Relaxed surfaces of CsSb5Rh8 (P4/mmm)

Miller indices refer to the conventional cell with roughly a = 4.2 Å, c = 16.5 Å. A slab's termination, or an adsorbate's site, needn't be the most stable one. Unless it was free, the lattice is the bulk crystal's, which may come from another functional.

A (001) slab (2 Cs, 16 Rh and 10 Sb atoms), relaxed in r2SCAN:
28
Lattice="5.9489 0 0 0 5.9489 0 0 0 33.4393" pbc="T T F"
Cs 0 0 8.472
Sb 2.974 0 10.63
Sb 0 2.974 10.63
Rh 1.486 1.486 12.141
Rh 4.463 1.486 12.141
Rh 1.486 4.463 12.141
Rh 4.463 4.463 12.141
Sb 0 0 13.684
Sb 2.974 2.974 13.68
Rh 1.488 1.488 15.204
Rh 4.461 1.488 15.204
Rh 1.488 4.461 15.204
Rh 4.461 4.461 15.204
Sb 2.974 0 16.72
Sb 0 2.974 16.72
Rh 1.487 1.487 18.235
Rh 4.462 1.487 18.235
Rh 1.487 4.462 18.235
Rh 4.462 4.462 18.235
Sb 0 0 19.759
Sb 2.974 2.974 19.756
Rh 1.488 1.488 21.298
Rh 4.461 1.488 21.298
Rh 1.488 4.461 21.298
Rh 4.461 4.461 21.298
Sb 2.974 0 22.809
Sb 0 2.974 22.809
Cs 2.974 2.974 24.967

A (213) slab (6 Cs, 48 Rh and 30 Sb atoms), relaxed in r2SCAN with the first 30 atoms held:
84
Lattice="9.4061 0 0 -1.8812 17.9686 0 0 0 26.3972" pbc="T T F"
Rh 8.465 6.119 11.063
Rh 7.525 12.787 11.829
Rh 0.941 15.986 11.762
Rh 4.703 9.613 11.889
Rh 1.881 6.415 11.956
Sb 5.644 14.522 12.246
Sb -0.941 17.703 12.185
Cs 3.762 2.363 12.306
Sb 2.822 11.348 12.306
Sb 6.584 4.992 12.427
Sb 0 8.173 12.365
Rh 0.941 13.083 12.722
Rh 3.762 16.281 12.655
Rh 4.703 6.71 12.849
Rh 7.525 9.908 12.782
Rh 6.584 16.576 13.548
Rh 3.762 13.378 13.615
Rh 7.525 7.005 13.742
Rh 0.941 10.204 13.675
Sb 6.584 0.325 13.971
Sb 1.881 15.113 14.032
Cs 0 2.954 14.092
Sb -0.941 11.939 14.092
Sb 2.822 5.583 14.213
Sb 5.644 8.764 14.151
Rh 0 16.872 14.441
Rh 6.584 13.674 14.508
Rh 0.941 7.301 14.635
Rh 3.762 10.499 14.568
Rh 2.822 17.167 15.334
Cs 2.169 0.53 8.075
Rh -0.841 14.406 8.309
Rh 3.024 8.272 8.356
Sb 6.61 15.983 8.469
Sb 4.902 3.994 8.598
Sb 1.074 10.037 8.568
Sb 7.728 6.972 8.733
Sb 3.73 13.126 8.652
Rh 3.101 5.586 9.206
Rh 0.885 7.107 9.248
Rh -0.792 11.837 9.196
Rh 1.901 14.886 9.164
Rh 5.764 8.569 9.324
Rh 3.917 10.503 9.331
Rh 4.7 15.198 9.936
Rh 5.804 5.803 10.102
Rh -0.856 9.063 10.093
Rh 1.835 12.079 10.066
Cs 7.569 1.636 10.25
Sb 0.988 4.624 10.246
Sb 2.859 16.969 10.321
Sb 6.599 10.768 10.402
Sb 3.85 7.519 10.642
Sb 0.018 13.91 10.556
Rh 7.527 15.674 10.827
Rh 1.914 9.282 10.941
Rh 4.72 12.467 10.991
Rh 6.567 10.819 15.406
Rh -0.033 14.005 15.456
Rh 3.76 7.613 15.57
Sb 1.863 9.376 15.841
Sb 7.437 15.767 15.755
Sb 4.689 12.519 15.995
Cs 5.6 3.681 16.148
Sb 8.428 6.317 16.077
Sb 2.774 0.694 16.151
Rh 0.046 11.208 16.332
Rh 2.737 14.224 16.304
Rh 5.483 17.484 16.295
Rh 6.587 8.088 16.461
Rh 7.371 12.783 17.066
Rh 5.523 14.717 17.073
Rh 0.996 16.179 17.149
Rh -0.019 8.4 17.233
Rh 2.673 11.449 17.201
Rh -1.22 17.7 17.191
Sb 7.558 10.16 17.745
Sb 3.559 16.315 17.664
Sb 8.266 1.323 17.8
Sb 0.807 13.249 17.83
Sb 4.677 7.304 17.928
Rh -1.142 15.014 18.041
Rh 2.723 8.88 18.088
Cs 1.593 4.788 18.322

A (214) slab (6 Cs, 48 Rh and 30 Sb atoms), relaxed in r2SCAN with the first 32 atoms held:
84
Lattice="9.4061 0 0 3.7624 18.6452 0 0 0 26.59" pbc="T T F"
Rh 5.644 12.87 11.515
Rh 0.941 0.936 11.639
Sb 4.703 7.943 11.632
Cs 1.881 5.315 11.764
Sb 8.465 2.686 11.895
Rh 2.822 9.693 11.888
Rh 11.287 16.404 12.012
Sb 9.406 18.171 12.261
Rh 8.465 13.25 12.376
Rh 3.762 1.316 12.5
Sb 6.584 15.017 12.624
Rh 5.644 10.073 12.749
Rh 4.703 16.784 12.873
Sb 3.762 11.863 12.988
Rh 11.287 13.629 13.236
Rh 6.584 1.695 13.36
Sb 10.347 8.702 13.354
Cs 7.525 6.074 13.485
Sb 4.703 3.445 13.616
Rh 8.465 10.452 13.61
Rh 7.525 17.163 13.734
Sb 1.881 0.285 13.982
Rh 4.703 14.009 14.097
Rh 9.406 2.075 14.221
Sb 12.228 15.776 14.346
Rh 11.287 10.832 14.47
Rh 10.347 17.543 14.594
Sb 9.406 12.622 14.709
Rh 7.525 14.389 14.958
Rh 2.822 2.454 15.082
Sb 6.584 9.461 15.075
Cs 3.762 6.833 15.206
Cs 9.66 3.306 7.822
Sb 2.875 6.489 8.026
Sb 6.724 0.473 8.313
Rh 12.611 17.698 8.256
Rh 10.469 8.09 8.579
Sb 7.652 16.595 8.804
Sb 4.758 13.343 9.164
Rh 10.254 16.71 9.231
Rh 5.741 18.282 9.193
Rh 3.793 8.398 9.364
Sb 11.432 10.286 9.466
Rh 12.382 15.198 9.556
Cs 5.677 4.383 9.766
Sb 8.451 7.202 9.757
Rh 4.804 10.787 9.947
Rh 4.743 0.143 9.961
Rh 9.56 11.952 10.02
Sb 2.836 1.872 10.132
Rh 6.596 8.853 10.231
Rh 5.729 15.551 10.216
Sb 3.843 17.371 10.62
Rh 2.826 12.506 10.685
Rh 7.564 0.492 10.764
Sb 10.318 14.246 10.822
Rh 9.45 9.251 11.004
Sb 7.51 11.055 11.213
Rh 8.486 16.013 11.206
Rh 4.714 11.24 15.327
Rh 3.711 17.98 15.472
Sb 7.42 1.12 15.632
Rh 10.282 14.818 15.725
Sb 0.895 4.02 15.752
Rh 5.473 2.878 16.016
Rh 7.572 11.607 16.127
Sb 8.435 16.569 16.168
Rh 6.477 18.311 16.32
Sb 5.721 13.368 16.489
Rh 3.773 15.215 16.621
Sb 2.79 10.399 16.84
Rh 8.169 3.193 16.865
Rh 0.977 1.667 16.999
Rh 10.283 12.102 16.986
Rh 5.518 0.187 17.056
Rh 11.153 16.901 17.241
Rh 6.336 15.729 17.339
Sb 6.36 4.814 17.357
Sb 3.551 1.849 17.492
Cs 9.042 8.053 17.603
Rh 3.659 12.588 17.731
Sb 4.482 17.48 17.913
Rh 8.208 0.621 17.985
Sb 11.208 14.305 18.064

A (101) slab (3 Cs, 24 Rh and 15 Sb atoms), relaxed in r2SCAN with the first 18 atoms held:
42
Lattice="4.2065 0 0 0 17.5703 0 0 0 29.1391" pbc="T T F"
Sb 2.103 0.876 12.274
Sb 0 10.219 12.412
Rh 0 2.33 12.633
Rh 2.103 11.715 12.781
Rh 0 5.299 13.365
Sb 2.103 6.771 13.728
Cs 0 15.556 13.728
Rh 0 8.243 14.091
Rh 2.103 1.827 14.675
Rh 0 11.212 14.823
Sb 0 3.323 15.044
Sb 2.103 12.666 15.181
Rh 2.103 4.795 15.407
Rh 2.103 7.74 16.133
Sb 2.103 17.439 16.358
Sb 0 9.212 16.496
Rh 0 1.323 16.717
Rh 2.103 10.708 16.865
Sb 2.103 2.418 8.031
Rh 0 3.719 8.596
Rh 0 6.336 9.363
Cs 0 16.903 9.391
Sb 2.103 7.839 9.536
Rh 0 9.263 10.045
Rh 2.103 2.882 10.573
Rh 0 12.036 10.666
Sb 2.103 13.463 10.858
Sb 0 4.363 11.032
Rh 2.103 5.865 11.307
Rh 2.103 8.737 12.023
Rh 0 4.263 17.463
Sb 2.103 5.754 17.756
Cs 0 14.561 18.136
Rh 0 7.201 18.181
Rh 2.103 1.03 18.615
Rh 0 10.06 18.919
Sb 0 2.328 19.229
Sb 2.103 11.5 19.332
Rh 2.103 3.866 19.451
Rh 2.103 6.527 20.151
Sb 0 7.977 20.681
Rh 2.103 9.396 20.736

A (212) slab (6 Cs, 48 Rh and 30 Sb atoms), relaxed in r2SCAN with the first 32 atoms held:
84
Lattice="9.4061 0 0 1.8812 17.4693 0 0 0 27.1996" pbc="T T F"
Rh 8.465 8.469 11.599
Sb 0.941 3.818 11.661
Sb 3.762 6.989 11.925
Rh 1.881 11.633 11.864
Rh 4.703 14.822 12.124
Sb 6.584 10.153 12.191
Rh 8.465 5.484 12.257
Rh 1.881 8.672 12.517
Sb 9.406 13.316 12.456
Sb 2.822 16.487 12.72
Rh 4.703 11.836 12.783
Rh 7.525 15.024 13.043
Cs 3.762 1.621 13.109
Rh 1.881 5.686 13.176
Rh 4.703 8.875 13.436
Sb 6.584 4.224 13.498
Rh 7.525 12.039 13.701
Sb 9.406 7.394 13.762
Sb 2.822 10.558 14.028
Rh 10.347 15.227 13.961
Rh 4.703 5.889 14.094
Sb 5.644 13.722 14.293
Rh 7.525 9.077 14.354
Rh 10.347 12.241 14.62
Sb 8.465 16.892 14.557
Cs 9.406 2.026 14.946
Rh 3.762 15.43 14.88
Rh 7.525 6.091 15.013
Sb 2.822 4.629 15.335
Rh 10.347 9.28 15.273
Rh 3.762 12.444 15.538
Sb 5.644 7.799 15.599
Sb 1.78 6.211 8.289
Rh 9.429 10.725 8.342
Sb 4.536 9.474 8.546
Rh 2.985 13.775 8.549
Sb 7.536 12.461 8.687
Cs 2.06 0.556 8.92
Rh 9.408 7.976 8.886
Sb 10.402 15.271 8.891
Rh 6.92 4.459 9.032
Rh 2.666 11.151 9.049
Rh 5.655 14.075 9.429
Rh 9.391 5.045 9.65
Sb 4.714 3.522 9.805
Rh 2.797 8.072 9.755
Sb 7.453 6.712 9.988
Rh 5.658 11.229 9.988
Rh 8.478 14.31 10.248
Rh 2.82 5.123 10.396
Sb 10.366 9.75 10.429
Rh 5.59 8.329 10.635
Sb 3.793 12.873 10.699
Sb 6.606 16.003 10.812
Rh 8.44 11.434 10.915
Cs 7.553 1.141 10.967
Rh 1.894 14.607 11.18
Rh 5.665 5.321 11.357
Rh 6.614 15.583 15.729
Rh 0.999 6.391 15.913
Sb 8.4 10.986 15.885
Sb 1.786 14.155 16.086
Rh 3.735 9.51 16.226
Rh 6.46 12.595 16.48
Sb 4.721 17.047 16.717
Rh 3.62 6.622 16.839
Rh 9.255 15.811 16.772
Rh 8.449 8.046 16.892
Cs 5.691 2.592 17.012
Rh 1.838 11.195 17.039
Rh 6.445 9.786 17.131
Sb 8.499 5.408 17.326
Rh 9.251 12.936 17.34
Rh 4.794 14.507 17.51
Sb 1.753 8.343 17.578
Rh 2.578 15.998 17.623
Rh 6.351 6.728 17.755
Sb 4.517 11.478 17.878
Sb 7.335 14.545 18.016
Rh 9.235 10.1 18.151
Rh 2.669 13.287 18.308
Sb 8.286 -0.001 18.443
Cs 1.611 2.981 19.038
Sb 4.441 5.813 19.053

A (211) slab (6 Cs, 48 Rh and 30 Sb atoms), relaxed in r2SCAN with the first 32 atoms held:
84
Lattice="9.4061 0 0 -3.7624 17.1628 0 0 0 27.2668" pbc="T T F"
Sb 0.941 3.165 11.494
Rh -0.941 10.81 11.597
Rh -0.941 7.796 11.93
Sb -2.822 15.441 12.033
Sb 3.762 6.289 12.096
Rh 1.881 13.952 12.197
Rh -0.941 4.757 12.265
Rh 1.881 10.913 12.532
Cs 3.762 0.825 12.698
Sb 6.584 9.406 12.698
Rh 1.881 7.899 12.865
Rh 4.703 14.056 13.132
Rh 1.881 4.86 13.2
Sb 0 12.523 13.301
Sb 6.584 3.371 13.364
Rh 4.703 11.016 13.467
Rh 4.703 8.002 13.8
Sb 2.822 15.647 13.903
Sb 0 6.495 13.966
Rh 4.703 4.963 14.135
Rh -1.881 14.159 14.067
Rh -1.881 11.12 14.402
Cs 0 1.031 14.568
Sb 2.822 9.612 14.568
Rh 7.525 8.105 14.735
Rh 0.941 14.262 15.002
Rh 7.525 5.066 15.07
Sb 2.822 3.577 15.234
Sb 5.644 12.729 15.171
Rh 0.941 11.223 15.337
Rh 0.941 8.208 15.67
Sb -0.941 15.854 15.773
Sb 4.882 14.579 8.186
Sb 1.795 5.842 8.429
Rh 6.495 7.128 8.352
Cs 2.013 0.319 8.566
Rh 6.743 4.412 8.685
Sb 4.85 9.055 8.852
Rh -0.089 7.388 9.216
Sb 4.703 3.093 9.441
Rh -1.843 9.353 9.4
Sb -1.766 12.004 9.428
Rh 3.039 13.431 9.388
Rh -0.079 4.476 9.532
Rh 2.968 10.595 9.784
Sb 0.908 14.739 9.892
Rh 2.857 7.636 10.005
Rh 0.796 12.115 9.955
Rh 5.787 13.637 10.31
Rh 2.812 4.557 10.388
Sb 7.47 6.074 10.384
Cs 7.445 0.499 10.51
Sb 0.939 9.242 10.683
Rh 5.691 10.754 10.718
Rh 5.6 7.773 10.967
Rh 5.588 4.587 11.324
Rh -1 13.775 11.309
Sb 3.807 12.325 11.496
Sb 5.599 6.693 15.771
Rh 3.818 14.431 15.943
Rh 1 5.243 15.958
Rh 3.806 11.246 16.3
Rh 3.715 8.265 16.549
Sb -0.939 9.776 16.584
Cs 5.723 1.357 16.757
Sb 1.937 12.945 16.883
Rh -2.812 14.462 16.878
Rh 3.619 5.381 16.957
Rh -0.796 6.903 17.312
Rh 6.549 11.382 17.262
Sb -0.908 4.28 17.374
Rh 6.438 8.423 17.483
Rh 0.079 14.543 17.734
Sb 1.766 7.014 17.839
Sb 4.704 15.926 17.826
Rh 6.367 5.587 17.878
Rh 1.843 9.666 17.867
Rh 0.089 11.63 18.05
Sb 4.556 9.964 18.415
Rh 2.663 14.607 18.582
Cs 1.749 1.537 18.7
Sb -1.795 13.176 18.838
Rh 2.911 11.891 18.915
Sb 4.524 4.439 19.081

A (210) slab (6 Cs, 48 Rh and 30 Sb atoms), relaxed in r2SCAN with the first 35 atoms held:
84
Lattice="9.4061 0 0 0 17.0593 0 0 0 27.6673" pbc="T T F"
Cs 5.644 0 11.952
Rh 0.941 3.956 11.952
Sb 5.644 5.497 11.952
Rh 0.941 7.013 11.952
Rh 0.941 10.046 11.952
Sb 5.644 11.562 11.952
Rh 0.941 13.103 11.952
Sb 8.465 2.458 12.893
Rh 3.762 3.956 12.893
Rh 3.762 7.013 12.893
Sb 8.465 8.53 12.893
Rh 3.762 10.046 12.893
Rh 3.762 13.103 12.893
Sb 8.465 14.601 12.893
Cs 1.881 0 13.834
Rh 6.584 3.956 13.834
Sb 1.881 5.497 13.834
Rh 6.584 7.013 13.834
Rh 6.584 10.046 13.834
Sb 1.881 11.562 13.834
Rh 6.584 13.103 13.834
Sb 4.703 2.458 14.774
Rh 0 3.956 14.774
Rh 0 7.013 14.774
Sb 4.703 8.53 14.774
Rh 0 10.046 14.774
Rh 0 13.103 14.774
Sb 4.703 14.601 14.774
Cs 7.525 0 15.715
Rh 2.822 3.956 15.715
Sb 7.525 5.497 15.715
Rh 2.822 7.013 15.715
Rh 2.822 10.046 15.715
Sb 7.525 11.562 15.715
Rh 2.822 13.103 15.715
Rh 8.757 7.238 8.396
Rh 8.757 9.822 8.396
Sb 6.871 2.995 8.762
Rh 6.9 5.537 8.773
Rh 6.9 11.523 8.773
Sb 6.871 14.064 8.762
Sb 6.574 8.53 8.947
Rh 1.824 7.238 9.124
Rh 1.824 9.822 9.124
Cs 0.109 0 9.537
Rh 4.81 6.891 9.888
Rh 4.81 10.169 9.888
Rh 4.935 4.111 9.976
Sb 0.126 5.418 10.006
Sb 0.126 11.642 10.006
Rh 4.935 12.948 9.976
Rh 2.782 5.416 10.639
Rh 2.782 11.643 10.639
Sb 2.892 2.761 10.761
Sb 2.892 14.298 10.761
Rh 7.618 4.033 10.995
Rh 7.581 7.025 10.955
Sb 3.008 8.53 10.982
Rh 7.581 10.034 10.955
Rh 7.618 13.026 10.995
Sb 0.915 8.53 16.601
Sb 0.924 2.422 16.67
Rh 5.605 4.011 16.663
Rh 5.625 7.009 16.67
Rh 5.625 10.051 16.67
Rh 5.605 13.048 16.663
Sb 0.924 14.638 16.67
Rh 8.464 4.002 17.593
Rh 8.439 7.039 17.597
Rh 8.439 10.02 17.597
Rh 8.464 13.058 17.593
Sb 3.744 5.532 17.655
Sb 3.744 11.527 17.655
Cs 3.812 0 17.788
Rh 1.779 4.116 18.356
Rh 1.779 12.944 18.356
Sb 6.583 2.643 18.514
Rh 1.854 7.112 18.467
Sb 6.56 8.53 18.507
Rh 1.854 9.947 18.467
Sb 6.583 14.416 18.514
Sb 0.039 5.57 19.443
Sb 0.039 11.489 19.443
Cs 9.192 0 19.729

A (312) slab (8 Cs, 64 Rh and 40 Sb atoms), relaxed in r2SCAN with the first 46 atoms held:
112
Lattice="13.3022 0 0 5.3209 17.2656 0 0 0 26.5635" pbc="T T F"
Sb 9.312 15.657 11.245
Sb 6.651 6.457 11.334
Rh 4.656 11.053 11.29
Rh 11.307 11.053 11.29
Sb 15.963 12.654 11.713
Sb 13.302 3.453 11.802
Rh 4.656 8.057 11.757
Rh 11.307 8.057 11.757
Rh 7.316 14.279 12.133
Rh 13.967 14.279 12.133
Cs 6.651 1.025 12.181
Rh 4.656 5.036 12.228
Rh 11.307 5.036 12.228
Sb 9.312 9.658 12.181
Sb 2.66 6.662 12.648
Rh 7.316 11.258 12.604
Rh 13.967 11.258 12.604
Sb 5.321 15.862 12.559
Sb 11.972 12.859 13.028
Sb 9.312 3.658 13.116
Rh 7.316 8.262 13.071
Rh 13.967 8.262 13.071
Rh 9.977 14.484 13.447
Rh 16.628 14.484 13.447
Cs 2.66 1.23 13.495
Rh 7.316 5.241 13.543
Rh 13.967 5.241 13.543
Sb 5.321 9.863 13.495
Rh 9.977 11.463 13.918
Rh 16.628 11.463 13.918
Sb 14.632 16.067 13.874
Sb 11.972 6.867 13.962
Sb 7.981 13.064 14.342
Sb 5.321 3.863 14.431
Rh 3.326 8.467 14.386
Rh 9.977 8.467 14.386
Cs 11.972 1.435 14.809
Sb 14.632 10.068 14.809
Rh 5.986 14.689 14.762
Rh 12.637 14.689 14.762
Rh 3.326 5.446 14.857
Rh 9.977 5.446 14.857
Rh 5.986 11.668 15.233
Rh 12.637 11.668 15.233
Sb 10.642 16.272 15.188
Sb 7.981 7.072 15.276
Cs 10.528 15.483 7.154
Rh 6.752 12.935 7.994
Sb 8.023 9.006 8.211
Sb 4.639 14.255 8.289
Sb 14.703 6.005 8.715
Rh 12.422 10.298 8.74
Rh 6.101 10.565 8.725
Sb 10.697 12.188 9.007
Rh 6.065 7.633 9.174
Rh 12.796 7.667 9.188
Sb 8.433 3.286 9.252
Cs 1.415 0.587 9.358
Rh 3.932 6.115 9.448
Sb 4.05 9.194 9.442
Rh 15.674 13.587 9.375
Rh 6.32 4.67 9.607
Rh 8.731 13.707 9.609
Rh 12.662 4.778 9.74
Sb 13.453 14.917 9.675
Sb 10.719 6.383 9.862
Rh 8.692 10.817 9.93
Rh 15.382 10.784 9.955
Rh 13.347 12.377 9.994
Sb 4.071 3.595 10.107
Cs 10.8 0.11 10.185
Rh 8.686 7.885 10.416
Rh 15.376 7.869 10.455
Sb 6.657 12.433 10.458
Rh 10.51 3.018 10.726
Rh 4.699 14.047 10.847
Rh 11.285 14.023 10.824
Sb 13.363 9.436 10.914
Rh 1.987 4.843 10.984
Rh 8.819 5.093 10.977
Sb 17.243 13.281 15.574
Rh 5.995 8.692 15.708
Rh 12.576 8.676 15.714
Sb 1.297 4.054 15.77
Sb 10.561 10.298 16.073
Rh 8.637 14.84 16.071
Rh 15.221 14.835 16.104
Rh 12.574 5.692 16.161
Rh 5.979 5.806 16.199
Rh 3.985 10.248 16.431
Cs 7.905 1.569 16.528
Rh 15.256 11.908 16.536
Rh 8.521 11.814 16.572
Sb 6.679 16.367 16.609
Sb 3.952 7.336 16.653
Rh 15.152 8.857 16.954
Sb 10.639 4.375 17.096
Rh 8.45 8.968 17.098
Sb 13.259 13.429 17.077
Rh 15.126 6.064 17.221
Rh 10.115 6.873 17.19
Rh 11.234 14.9 17.23
Rh 4.689 14.964 17.328
Sb 6.45 10.562 17.574
Rh 11.244 11.968 17.814
Rh 4.66 12.375 17.812
Sb 16.055 16.345 17.934
Sb 13.142 7.491 17.982
Sb 7.712 6.631 18.17
Rh 11.136 9.069 18.171
Sb 9.322 13.606 18.233
Cs 3.9 4.036 18.815

A (101) slab (3 Cs, 24 Rh and 15 Sb atoms), relaxed in r2SCAN:
42
Lattice="4.2065 0 0 0 17.5703 0 0 0 27.9065" pbc="T T F"
Sb 2.103 2.394 8.302
Rh 2.103 9.803 8.312
Sb 0 11.262 8.514
Rh 0 3.681 8.883
Rh 2.103 12.585 9.098
Cs 0 16.745 9.515
Rh 0 6.238 9.599
Sb 2.103 7.735 9.782
Rh 0 9.218 10.203
Rh 2.103 2.877 10.831
Rh 0 12.26 10.983
Sb 0 4.332 11.348
Sb 2.103 13.743 11.337
Rh 2.103 5.821 11.575
Rh 2.103 8.741 12.215
Sb 2.103 0.859 12.461
Sb 0 10.253 12.58
Rh 0 2.283 12.894
Rh 2.103 11.759 13.014
Rh 0 5.299 13.697
Sb 2.103 6.771 13.953
Cs 0 15.556 13.953
Rh 0 8.243 14.209
Rh 2.103 1.783 14.893
Rh 0 11.259 15.013
Sb 0 3.289 15.327
Sb 2.103 12.683 15.445
Rh 2.103 4.801 15.691
Rh 2.103 7.721 16.332
Sb 0 9.21 16.559
Sb 2.103 17.369 16.57
Rh 0 1.282 16.924
Rh 2.103 10.665 17.076
Rh 0 4.324 17.704
Sb 2.103 5.807 18.124
Rh 0 7.304 18.308
Cs 0 14.367 18.391
Rh 2.103 0.957 18.808
Rh 0 9.861 19.024
Sb 0 2.28 19.392
Rh 2.103 3.739 19.594
Sb 2.103 11.148 19.604

A (313) slab (8 Cs, 64 Rh and 40 Sb atoms), relaxed in r2SCAN with the first 42 atoms held:
112
Lattice="13.3022 0 0 1.3302 17.5199 0 0 0 26.742" pbc="T T F"
Rh 4.656 8.495 11.471
Rh 11.307 8.495 11.471
Sb 5.321 16.339 11.686
Sb 9.312 10.123 11.774
Sb 13.302 3.908 11.861
Rh 7.316 11.751 12.076
Rh 13.967 11.751 12.076
Rh 4.656 5.518 12.168
Rh 11.307 5.518 12.168
Cs 6.651 1.515 12.421
Sb 11.972 13.379 12.378
Sb 2.66 7.171 12.464
Rh 3.326 15.031 12.675
Rh 9.977 15.031 12.675
Rh 7.316 8.798 12.767
Rh 13.967 8.798 12.767
Sb 1.33 16.642 12.981
Sb 5.321 10.426 13.069
Sb 9.312 4.211 13.157
Rh 3.326 12.054 13.371
Rh 9.977 12.054 13.371
Rh 0.665 5.821 13.463
Rh 7.316 5.821 13.463
Cs 2.66 1.818 13.716
Sb 7.981 13.682 13.673
Sb 11.972 7.474 13.759
Rh 5.986 15.334 13.97
Rh 12.637 15.334 13.97
Rh 3.326 9.101 14.062
Rh 9.977 9.101 14.062
Sb 10.642 16.944 14.276
Sb 1.33 10.729 14.364
Sb 5.321 4.514 14.452
Rh 5.986 12.357 14.666
Rh 12.637 12.357 14.666
Rh 3.326 6.124 14.758
Rh 9.977 6.124 14.758
Cs 11.972 2.121 15.012
Sb 3.991 13.985 14.969
Sb 7.981 7.777 15.055
Rh 1.995 15.637 15.265
Rh 8.646 15.637 15.265
Cs 6.544 15.714 7.381
Sb 10.739 12.333 8.516
Sb 1.422 6.205 8.619
Rh 2.428 13.679 8.796
Sb 13.543 15 8.805
Rh 12.811 7.856 8.948
Rh 6.138 7.906 9.023
Rh 8.785 13.87 9.026
Sb 4.081 9.398 9.061
Rh 13.281 12.484 9.228
Sb 8.43 3.595 9.333
Rh 3.969 6.424 9.34
Rh 8.686 11.037 9.522
Cs 1.433 0.806 9.62
Rh 6.332 4.995 9.625
Rh 2.148 11.034 9.578
Sb 10.656 6.756 9.671
Sb 6.675 12.661 9.712
Rh 12.614 5.126 9.753
Sb 4.082 3.933 10.14
Rh 8.594 8.273 10.12
Rh 11.363 14.362 10.115
Rh 2.068 8.208 10.199
Rh 4.733 14.262 10.223
Sb 9.3 15.963 10.343
Sb 13.336 9.824 10.428
Cs 10.844 0.595 10.582
Rh 4.713 11.345 10.709
Rh 10.5 3.405 10.828
Rh 1.998 5.223 10.945
Rh 8.826 5.514 10.925
Rh 11.346 11.397 10.858
Sb 2.717 13.019 11.157
Sb 6.669 6.89 11.252
Rh 7.31 14.677 11.373
Rh 14.005 14.666 11.352
Rh 5.974 9.508 15.411
Rh 12.577 9.458 15.39
Sb 10.549 11.077 15.629
Sb 1.288 4.858 15.808
Rh 8.537 12.646 15.944
Rh 1.965 12.685 15.868
Sb 6.488 16.886 16.032
Rh 12.571 6.533 16.053
Rh 6.012 6.573 16.075
Sb 13.22 14.267 16.26
Sb 4 8.126 16.381
Rh 1.911 9.752 16.64
Rh 11.24 15.853 16.611
Cs 7.861 2.381 16.665
Rh 8.441 9.864 16.719
Rh 6.634 14.382 16.805
Rh 4.296 15.76 16.791
Rh 10.164 7.823 16.908
Sb 10.631 5.31 17.105
Rh 1.807 7.009 17.063
Sb 6.471 11.562 17.13
Rh 11.112 13.012 17.177
Rh 13.257 11.464 17.287
Rh 4.336 13.156 17.344
Sb 2.153 17.118 17.355
Sb 9.136 14.641 17.591
Sb 13.124 8.508 17.75
Rh 4.349 10.33 17.719
Rh 11.071 10.093 17.878
Rh 1.85 14.545 17.937
Sb 7.765 7.641 17.976
Sb 2.318 11.818 18.344
Sb 12.974 16.146 18.581
Cs 3.785 5.634 19.224
